Relaxed structures: Fm-3m TiN(100) on C2/m Ni3Sn4(001)

8 cells of TiN(100) on 3 of Ni3Sn4(001), with [010] along [1-30]; the film is strained by +1.4% and +1.2% in the plane and −0.3% along its normal. The learned potential PET-MAD placed the film on the substrate, for up to three pairs of terminations. DFT then relaxed up to 6 Å on each side of the interface, with the rest of the substrate held and the rest of the film rigid, and the same atoms of each slab alone.

The interface (48 N, 27 Ni, 36 Sn and 48 Ti atoms), relaxed in r2SCAN+rVV10:
159
Lattice="-6.0609 -6.0676 0 6.0609 -6.0676 0 0 0 40.32" pbc="T T F"
Sn -2.021 -9.985 7.119
Sn 2.02 -9.985 7.119
Sn 0 -3.917 7.119
Ni 0 -11.572 7.207
Ni -2.02 -5.504 7.207
Ni 2.02 -5.504 7.207
Sn -4.042 -7.096 7.579
Sn -0.002 -7.096 7.579
Sn 4.039 -7.096 7.579
Ni -0.001 -9.399 8.628
Ni -2.022 -3.331 8.628
Ni 2.019 -3.331 8.628
Sn 0 -11.771 9.654
Sn -2.02 -5.703 9.654
Sn 2.021 -5.703 9.654
Sn -2.021 -8.942 10.177
Sn 2.019 -8.942 10.177
Sn -0.001 -2.874 10.177
Ni -4.04 -7.268 10.344
Ni 0 -7.268 10.344
Ni 4.041 -7.268 10.344
Ni -2.02 -6.859 11.977
Ni 2.02 -6.859 11.977
Ni 0 -0.791 11.977
Sn -4.041 -5.152 12.093
Sn 0 -5.152 12.093
Sn 4.041 -5.152 12.093
Sn 0 -8.427 12.724
Sn -2.02 -2.36 12.724
Sn 2.02 -2.36 12.724
Ni 0 -10.773 13.666
Ni -2.02 -4.705 13.666
Ni 2.02 -4.705 13.666
Sn -2.02 -7.05 14.607
Sn 2.02 -7.05 14.607
Sn 0 -0.982 14.607
Sn -4.041 -4.257 15.238
Sn 0 -4.258 15.238
Sn 4.041 -4.257 15.238
Ni 0 -8.619 15.354
Ni -2.02 -2.551 15.354
Ni 2.02 -2.551 15.354
Ni -2.051 -8.245 17.01
Ni 2.051 -8.245 17.01
Ni 0 -2.178 17.028
Sn -4.072 -6.524 17.091
Sn 0 -6.518 17.053
Sn 4.072 -6.524 17.091
Sn 0 -9.748 17.665
Sn -2.01 -3.692 17.847
Sn 2.009 -3.692 17.847
Ni -2.044 -6.099 18.565
Ni 2.044 -6.098 18.566
Ni 0 -12.088 18.673
Sn -0.001 -2.248 19.675
Sn -2.051 -8.351 19.754
Sn 2.05 -8.352 19.753
Sn -0.001 -5.712 19.967
Ni 0 -9.927 20.138
Sn -3.993 -5.436 20.05
Sn 3.993 -5.435 20.051
Ni -1.87 -3.833 20.686
Ni 1.868 -3.832 20.686
Ti -0.002 -8.444 22.643
N -1.534 -3.871 22.615
N 1.529 -3.871 22.615
Ti -0.003 -11.416 22.689
Ti -2.991 -8.4 22.705
Ti 2.986 -8.4 22.706
N -4.559 -6.921 22.696
N -1.536 -6.885 22.701
N 1.53 -6.886 22.701
N 4.553 -6.921 22.696
Ti -3.059 -5.389 22.74
Ti -0.003 -5.413 22.703
Ti 3.053 -5.389 22.74
Ti -0.003 -2.303 22.664
N -1.521 -9.921 22.753
N 1.516 -9.921 22.752
N -0.003 -11.442 24.738
N -3.032 -8.419 24.744
N -0.003 -8.417 24.732
N 3.026 -8.419 24.744
N -0.003 -5.383 24.749
N -0.003 -2.351 24.722
Ti -1.504 -9.912 24.788
Ti 1.498 -9.913 24.788
Ti -4.561 -6.918 24.774
Ti -1.498 -6.904 24.785
Ti 1.492 -6.904 24.785
Ti 4.555 -6.918 24.774
N -3.04 -5.377 24.763
N 3.034 -5.377 24.763
Ti -1.496 -3.859 24.757
Ti 1.49 -3.859 24.757
Ti -0.003 -11.469 26.874
N -1.521 -9.935 26.904
N 1.516 -9.935 26.904
Ti -3.038 -8.403 26.864
Ti -0.002 -8.407 26.876
Ti 3.034 -8.403 26.864
N -4.547 -6.9 26.897
N -1.521 -6.896 26.898
N 1.515 -6.896 26.898
N 4.542 -6.9 26.897
Ti -3.038 -5.394 26.866
Ti -0.002 -5.394 26.861
Ti 3.033 -5.395 26.866
N -1.52 -3.868 26.877
N 1.515 -3.868 26.877
Ti -0.003 -2.338 26.857
N -0.001 -11.451 28.967
Ti -1.519 -9.933 28.994
Ti 1.511 -9.933 28.994
N -3.032 -8.417 28.967
N -0.001 -8.417 28.967
N 3.03 -8.417 28.967
Ti -4.549 -6.899 28.994
Ti -1.519 -6.899 28.994
Ti 1.511 -6.899 28.994
Ti 4.542 -6.899 28.994
N -3.031 -5.383 28.967
N -0.001 -5.383 28.967
N 3.029 -5.383 28.967
Ti -1.519 -3.865 28.994
Ti 1.512 -3.865 28.994
N -0.001 -2.349 28.967
Ti -0.002 -11.452 31.066
N -1.516 -9.934 31.086
N 1.515 -9.934 31.086
Ti -3.033 -8.418 31.066
Ti -0.002 -8.418 31.066
Ti 3.028 -8.418 31.066
N -4.546 -6.901 31.086
N -1.516 -6.901 31.086
N 1.515 -6.901 31.086
N 4.545 -6.901 31.086
Ti -3.033 -5.384 31.066
Ti -0.002 -5.384 31.066
Ti 3.028 -5.384 31.066
N -1.516 -3.867 31.086
N 1.515 -3.867 31.086
Ti -0.002 -2.35 31.066
Ti -1.516 -9.935 33.054
Ti 1.515 -9.935 33.054
Ti -4.546 -6.901 33.054
Ti -1.516 -6.901 33.054
Ti 1.515 -6.901 33.054
Ti 4.545 -6.901 33.054
Ti -1.516 -3.868 33.054
Ti 1.515 -3.868 33.054
N 0.001 -11.45 33.223
N -3.029 -8.416 33.223
N 0.001 -8.416 33.223
N 3.032 -8.416 33.223
N -3.029 -5.383 33.223
N 0.001 -5.383 33.223
N 3.032 -5.383 33.223
N 0.001 -2.349 33.223

The strained slab of Fm-3m TiN(100) alone (48 N and 48 Ti atoms), relaxed in r2SCAN+rVV10:
96
Lattice="-6.0609 -6.0676 0 6.0609 -6.0676 0 0 0 24" pbc="T T F"
N -1.519 -9.938 6.712
N 1.513 -9.938 6.712
N -4.547 -6.903 6.712
N -1.519 -6.903 6.712
N 1.513 -6.903 6.712
N 4.542 -6.903 6.712
N -1.519 -3.87 6.712
N 1.514 -3.87 6.712
Ti -0.003 -11.455 6.865
Ti -3.034 -8.421 6.866
Ti -0.003 -8.42 6.864
Ti 3.028 -8.421 6.866
Ti -3.033 -5.387 6.867
Ti -0.003 -5.386 6.865
Ti 3.028 -5.387 6.867
Ti -0.003 -2.353 6.865
N -0.003 -11.454 8.832
N -3.033 -8.421 8.832
N -0.003 -8.421 8.832
N 3.028 -8.421 8.832
N -3.033 -5.386 8.832
N -0.003 -5.386 8.832
N 3.028 -5.387 8.832
N -0.003 -2.353 8.832
Ti -1.512 -9.934 8.883
Ti 1.506 -9.935 8.883
Ti -4.554 -6.906 8.882
Ti -1.512 -6.907 8.882
Ti 1.506 -6.907 8.882
Ti 4.549 -6.906 8.883
Ti -1.512 -3.867 8.883
Ti 1.507 -3.867 8.883
Ti -0.003 -11.455 10.935
Ti -3.033 -8.42 10.935
Ti -0.002 -8.42 10.935
Ti 3.028 -8.42 10.935
Ti -3.033 -5.387 10.936
Ti -0.002 -5.387 10.935
Ti 3.028 -5.387 10.936
Ti -0.003 -2.353 10.935
N -1.519 -9.938 10.978
N 1.514 -9.938 10.978
N -4.547 -6.903 10.978
N -1.519 -6.903 10.978
N 1.514 -6.903 10.978
N 4.542 -6.903 10.978
N -1.519 -3.87 10.978
N 1.514 -3.87 10.978
N -0.001 -11.455 13.04
N -3.032 -8.421 13.04
N -0.001 -8.421 13.04
N 3.029 -8.421 13.04
N -3.032 -5.387 13.04
N -0.001 -5.387 13.04
N 3.029 -5.387 13.04
N -0.001 -2.353 13.04
Ti -1.519 -9.937 13.067
Ti 1.511 -9.937 13.067
Ti -4.55 -6.903 13.067
Ti -1.519 -6.903 13.067
Ti 1.511 -6.903 13.067
Ti 4.542 -6.903 13.067
Ti -1.519 -3.869 13.067
Ti 1.511 -3.869 13.067
Ti -0.002 -11.455 15.139
Ti -3.033 -8.422 15.139
Ti -0.002 -8.422 15.139
Ti 3.028 -8.422 15.139
Ti -3.033 -5.388 15.139
Ti -0.002 -5.388 15.139
Ti 3.028 -5.388 15.139
Ti -0.002 -2.354 15.139
N -1.516 -9.938 15.159
N 1.515 -9.938 15.159
N -4.546 -6.904 15.159
N -1.516 -6.904 15.159
N 1.515 -6.904 15.159
N 4.545 -6.904 15.159
N -1.516 -3.871 15.159
N 1.515 -3.871 15.159
Ti -1.516 -9.939 17.127
Ti 1.515 -9.939 17.127
Ti -4.546 -6.905 17.127
Ti -1.516 -6.905 17.127
Ti 1.515 -6.905 17.127
Ti 4.545 -6.905 17.127
Ti -1.516 -3.872 17.127
Ti 1.515 -3.872 17.127
N 0.001 -11.454 17.296
N -3.029 -8.42 17.296
N 0.001 -8.42 17.296
N 3.032 -8.42 17.296
N -3.029 -5.386 17.296
N 0.001 -5.386 17.296
N 3.032 -5.386 17.296
N 0.001 -2.353 17.296
